Relaxed point defects in K2Cu2ThTe4 (C2/m)

Each is one defect in a periodic cell, named by the atoms that it adds and removes. Nearby atoms may have rearranged, and its site needn't be the most stable one. Unless it was free, the lattice is the bulk crystal's, which may come from another functional.

One Cu vacancy (Cu15K16Te32Th8), relaxed in r2SCAN:
71
Lattice="2.9572 8.8203 -7.9193 2.9572 -8.8203 -7.9193 -7.1714 0 -23.9543" pbc="T T T"
K -0.728 0 -35.373
Te -3.116 -2.197 -33.81
Te -3.116 2.197 -33.81
Cu -1.265 -2.201 -31.892
Cu -1.265 2.201 -31.892
Cu 0.881 0 -31.734
Te -1.459 -4.413 -30.419
Te -1.463 0 -30.386
Te -1.459 4.413 -30.419
K 0.287 -2.225 -28.291
K 0.287 2.225 -28.291
K -3.677 -4.43 -27.399
K -3.677 4.43 -27.399
K -3.643 0 -27.266
Te -6.12 -2.217 -25.92
Te -6.12 2.217 -25.92
Te 1.908 0 -25.78
Te -1.896 -6.665 -25.34
Te -1.924 -2.319 -25.306
Te -1.924 2.319 -25.306
Te -1.896 6.665 -25.34
Cu -4.278 -2.188 -24.01
Cu -4.278 2.188 -24.01
Th -7.139 0 -23.948
Cu -2.045 -4.494 -23.835
Th 0.803 -2.209 -23.841
Th 0.803 2.209 -23.841
Cu -2.045 4.494 -23.835
Te -4.437 0 -22.521
Te -0.235 -4.444 -21.893
Te -0.098 0 -21.854
Te -0.235 4.444 -21.893
K -2.6 -2.163 -20.494
K -2.6 2.163 -20.494
K 1.386 -2.192 -19.38
K 1.386 2.192 -19.38
Te -1.019 -4.4 -17.863
Te -1.019 0 -17.869
Te -1.019 4.4 -17.863
Te 3.161 0 -17.304
Cu 0.828 -4.387 -15.959
Cu 0.826 0 -15.959
Cu 0.828 4.387 -15.959
Th -2.107 -2.197 -15.932
Th -2.107 2.197 -15.932
Cu 2.973 -2.217 -15.827
Cu 2.973 2.217 -15.827
Te 0.651 -6.602 -14.485
Te 0.645 -2.197 -14.452
Te 0.645 2.197 -14.452
Te 0.651 6.602 -14.485
Te -3.2 0 -13.977
Te 4.811 -2.214 -13.909
Te 4.811 2.214 -13.909
K 2.428 -4.414 -12.408
K 2.435 0 -12.394
K 2.428 4.414 -12.408
K -1.604 -2.2 -11.435
K -1.604 2.2 -11.435
Te 0.208 -4.406 -9.405
Te 0.204 0 -9.39
Te 0.208 4.406 -9.405
Cu -2.149 0 -8.041
Th 2.96 -4.411 -7.923
Cu 0.037 -2.211 -7.896
Th 2.956 0 -7.912
Cu 0.037 2.211 -7.896
Th 2.96 4.411 -7.923
Te 1.874 -2.204 -5.979
Te 1.874 2.204 -5.979
K -0.543 0 -4.494
